Relaxed structures: Cmcm TiSi2(010) on I-42d CuAlTe2(110)

12 cells of TiSi2(010) on 3 of CuAlTe2(110), with [001] along [1-11]; the film is strained by +3.0% and −1.6% in the plane and −0.1% along its normal. The learned potential PET-MAD placed the film on the substrate, for up to three pairs of terminations. DFT then relaxed up to 6 Å on each side of the interface, with the rest of the substrate held and the rest of the film rigid, and the same atoms of each slab alone.

The strained slab of Cmcm TiSi2(010) alone (96 Si and 48 Ti atoms), relaxed in r2SCAN+rVV10:
144
Lattice="7.3394 0 0 0.1212 20.8014 0 0 0 25.6" pbc="T T F"
Si 1.514 0.158 7.06
Si 5.184 0.159 7.059
Si 3.359 1.891 7.135
Si 7.029 1.892 7.135
Si 1.535 3.626 7.059
Si 5.205 3.626 7.061
Si 3.38 5.359 7.135
Si 7.049 5.36 7.135
Si 1.555 7.093 7.06
Si 5.225 7.092 7.06
Si 3.399 8.825 7.134
Si 7.069 8.825 7.135
Si 1.575 10.559 7.06
Si 5.245 10.559 7.059
Si 3.42 12.293 7.135
Si 7.089 12.294 7.135
Si 1.595 14.027 7.059
Si 5.265 14.027 7.061
Si 3.44 15.759 7.135
Si 7.109 15.76 7.135
Si 1.615 17.494 7.06
Si 5.285 17.492 7.06
Si 3.46 19.225 7.135
Si 7.13 19.227 7.135
Ti 1.524 1.892 9.176
Ti 5.194 1.892 9.176
Ti 1.544 5.359 9.176
Ti 5.214 5.359 9.177
Ti 1.565 8.826 9.177
Ti 5.234 8.826 9.176
Ti 1.585 12.293 9.176
Ti 5.255 12.293 9.176
Ti 1.605 15.76 9.176
Ti 5.275 15.76 9.177
Ti 1.625 19.227 9.177
Ti 5.295 19.227 9.176
Si 3.349 0.159 9.68
Si 7.019 0.159 9.68
Si 3.369 3.626 9.68
Si 7.039 3.626 9.68
Si 3.39 7.092 9.68
Si 7.059 7.092 9.68
Si 3.41 10.559 9.68
Si 7.079 10.559 9.68
Si 3.43 14.026 9.68
Si 7.1 14.026 9.68
Si 3.45 17.493 9.68
Si 7.12 17.493 9.68
Si 1.514 0.159 11.285
Si 5.184 0.159 11.284
Si 1.534 3.626 11.284
Si 5.204 3.626 11.284
Si 1.555 7.092 11.285
Si 5.224 7.093 11.285
Si 1.575 10.559 11.284
Si 5.245 10.559 11.284
Si 1.595 14.026 11.284
Si 5.265 14.026 11.285
Si 1.615 17.493 11.285
Si 5.285 17.493 11.284
Ti 3.359 1.892 11.913
Ti 7.029 1.892 11.913
Ti 3.38 5.359 11.913
Ti 7.049 5.359 11.913
Ti 3.4 8.826 11.913
Ti 7.069 8.826 11.913
Ti 3.42 12.293 11.913
Ti 7.09 12.293 11.913
Ti 3.44 15.76 11.913
Ti 7.11 15.76 11.913
Ti 3.46 19.227 11.913
Ti 7.13 19.227 11.913
Si 3.347 0.16 13.91
Si 7.017 0.16 13.91
Si 1.524 1.893 13.886
Si 5.194 1.893 13.886
Si 3.367 3.627 13.91
Si 7.037 3.627 13.91
Si 1.545 5.36 13.886
Si 5.214 5.36 13.886
Si 3.388 7.094 13.91
Si 7.057 7.094 13.91
Si 1.565 8.827 13.886
Si 5.235 8.827 13.886
Si 3.408 10.561 13.91
Si 7.078 10.561 13.91
Si 1.585 12.293 13.886
Si 5.255 12.293 13.886
Si 3.428 14.028 13.91
Si 7.098 14.028 13.91
Si 1.605 15.76 13.886
Si 5.275 15.76 13.886
Si 3.448 17.494 13.91
Si 7.118 17.494 13.91
Si 1.626 19.227 13.886
Si 5.295 19.227 13.886
Ti 1.514 0.157 15.856
Ti 5.184 0.157 15.856
Ti 1.534 3.624 15.856
Ti 5.204 3.624 15.856
Ti 1.554 7.091 15.856
Ti 5.224 7.091 15.856
Ti 1.575 10.558 15.856
Ti 5.244 10.558 15.856
Ti 1.595 14.025 15.856
Ti 5.265 14.025 15.856
Ti 1.615 17.492 15.856
Ti 5.285 17.492 15.856
Si 3.358 1.89 16.517
Si 7.028 1.89 16.517
Si 3.379 5.357 16.517
Si 7.048 5.357 16.517
Si 3.399 8.824 16.517
Si 7.069 8.824 16.517
Si 3.419 12.291 16.517
Si 7.089 12.291 16.517
Si 3.439 15.758 16.517
Si 7.109 15.758 16.517
Si 3.459 19.225 16.517
Si 7.129 19.225 16.517
Si 1.521 1.891 18.227
Si 5.19 1.891 18.227
Si 1.541 5.357 18.227
Si 5.211 5.357 18.227
Si 1.561 8.824 18.227
Si 5.231 8.824 18.227
Si 1.581 12.291 18.227
Si 5.251 12.291 18.227
Si 1.602 15.758 18.227
Si 5.271 15.758 18.227
Si 1.622 19.225 18.227
Si 5.291 19.225 18.227
Ti 3.345 0.157 18.436
Ti 7.015 0.157 18.436
Ti 3.365 3.623 18.436
Ti 7.035 3.623 18.436
Ti 3.385 7.09 18.436
Ti 7.055 7.09 18.436
Ti 3.406 10.557 18.436
Ti 7.075 10.557 18.436
Ti 3.426 14.024 18.436
Ti 7.096 14.024 18.436
Ti 3.446 17.491 18.436
Ti 7.116 17.491 18.436
